Relaxed structures from a DFT study of a free-standing (110) film of 8 cation layers cut from monoclinic (P21/c) HfO2; with 1 HCl taken up on each face per 38 Å² cell

They can include metastable forms, forms that only their symmetry keeps from distorting, and reference structures, such as a clean host or a free molecule. Many lattices were held, and may come from another functional. Learned potentials proposed many of the starting structures, and made any amorphous part.

A film (2 Cl, 2 H, 16 Hf and 32 O atoms), relaxed in r2SCAN+rVV10:
52
Lattice="5.2489 0 0 -0.8223 7.2154 0 0 0 31.1" pbc="T T F"
Cl 4.375 4.377 7.007
H 1.733 6.022 8.312
O 3.274 2.051 9.115
O 1.954 6.484 9.129
O 0.535 1.95 9.16
Hf 4.602 3.658 9.288
Hf 4.52 0.425 9.624
O 4.57 5.785 9.713
O 1.096 4.066 10.373
Hf 1.967 2.234 10.695
Hf 1.001 6 10.983
O 3.67 3.483 11.1
O 3.265 0.469 11.264
O 0.645 0.561 11.254
O 2.303 5.555 12.631
O -0.303 5.483 12.664
O 1.874 2.682 12.759
Hf 4.545 0.032 12.936
Hf 3.625 3.833 13.089
O 4.491 2.012 13.423
O 1.058 0.308 14.076
Hf 1.087 5.694 14.399
Hf 1.02 2.295 14.573
O 2.863 6.849 14.721
O -0.211 4.06 14.806
O 2.413 3.996 14.878
O 2.311 1.831 16.223
O 4.934 1.766 16.295
O 1.037 6.193 16.38
Hf 3.703 3.531 16.528
Hf 3.636 0.132 16.702
O 3.664 5.518 17.026
O 0.232 3.814 17.678
Hf 1.099 1.993 18.012
Hf 0.178 5.794 18.166
O 2.85 3.143 18.343
O 5.026 0.343 18.437
O 2.42 0.272 18.47
O 4.079 5.265 19.847
O 1.458 5.357 19.837
O 1.053 2.343 20
Hf 2.9 7.042 20.118
Hf 2.757 3.592 20.406
O 3.627 1.76 20.729
O 0.154 0.041 21.388
Hf 0.203 5.4 21.477
Hf 0.122 2.168 21.813
O 4.188 3.876 21.942
O 1.45 3.776 21.985
O 1.947 6.557 21.972
H 2.165 7.02 22.788
Cl 0.357 1.449 24.093
